Relaxed crystal structures

PbBrF (P4/nmm), relaxed in rev-vdW-DF2:
{"group": "P4/nmm", "origin": 2, "cell": {"a": 4.194, "c": 7.614}, "sites": [["Pb", "2c", 0.25, 0.25, 0.1935], ["F", "2a", 0.75, 0.25, 0], ["Br", "2c", 0.25, 0.25, 0.6475]]}

CaPbBr4 (P21212), relaxed in optB86b-vdW:
{"group": "P2_12_12", "cell": {"a": 6.617, "b": 7.026, "c": 8.832}, "sites": [["Pb", "2a", 0, 0, 0.1301], ["Ca", "2a", 0, 0, 0.6217], ["Br", "4c", 0.2516, 0.3589, 0.1346], ["Br", "4c", 0.2455, 0.3439, 0.6131]]}

CaPbBr4 (P21/c), relaxed in rev-vdW-DF2:
{"group": "P2_1/c", "cell": {"a": 7.948, "b": 7.055, "c": 7.964, "beta": 112.33}, "sites": [["Pb", "2a", 0, 0, 0], ["Ca", "2d", 0.5, 0, 0.5], ["Br", "4e", 0.8658, 0.3605, 0.113], ["Br", "4e", 0.3856, 0.3397, 0.6378]]}

CaPbBr4 (P21/c), relaxed in rev-vdW-DF2:
{"group": "P2_1/c", "cell": {"a": 8.337, "b": 6.621, "c": 8.32, "beta": 115.73}, "sites": [["Pb", "2a", 0, 0, 0], ["Ca", "2d", 0.5, 0, 0.5], ["Br", "4e", 0.8119, 0.2526, 0.1668], ["Br", "4e", 0.3373, 0.2465, 0.6835]]}

CaGaBr3 (R3c), relaxed in optB86b-vdW:
{"group": "R3c", "cell": {"a": 7.64, "c": 19.403}, "sites": [["Ga", "6a", 0, 0, 0.29], ["Ca", "6a", 0, 0, -0.0051], ["Br", "18b", 0.0592, 0.3484, 0.0693]]}

PbGaCl3 (R3c), relaxed in optB86b-vdW:
{"group": "R3c", "cell": {"a": 7.908, "c": 15.446}, "sites": [["Ga", "6a", 0, 0, 0.298], ["Pb", "6a", 0, 0, 0.0507], ["Cl", "18b", 0.078, 0.3985, 0.0917]]}

CaPb2Br6 (P312), relaxed in rev-vdW-DF2:
{"group": "P312", "cell": {"a": 7.481, "c": 6.523}, "sites": [["Pb", "1a", 0, 0, 0], ["Pb", "1d", "1/3", "2/3", 0.5], ["Ca", "1f", "2/3", "1/3", 0.5], ["Br", "6l", 0.353, 0.0141, 0.2456]]}

CaPbBr4 (Fdd2), relaxed in optB86b-vdW:
{"group": "Fdd2", "cell": {"a": 13.137, "b": 14.164, "c": 8.829}, "sites": [["Pb", "8a", 0, 0, 0], ["Ca", "8a", 0, 0, 0.4979], ["Br", "16b", 0.123, 0.1797, 0.9894], ["Br", "16b", 0.1252, 0.1705, 0.5109]]}

CaPbBr4 (Pnc2), relaxed in rev-vdW-DF2:
{"group": "Pnc2", "cell": {"a": 7.48, "b": 6.692, "c": 8.281}, "sites": [["Pb", "2a", 0, 0, 0.16], ["Ca", "2b", 0.5, 0, 0.8676], ["Br", "4c", 0.1878, 0.2569, 0.4091], ["Br", "4c", 0.3369, 0.7519, 0.6177]]}

CaPbBr4 (P21212), relaxed in rev-vdW-DF2:
{"group": "P2_12_12", "cell": {"a": 6.658, "b": 7.464, "c": 8.321}, "sites": [["Pb", "2a", 0, 0, 0.8895], ["Ca", "2b", 0, 0.5, 0.6], ["Br", "4c", 0.254, 0.1655, 0.1547], ["Br", "4c", 0.752, 0.3163, 0.3663]]}
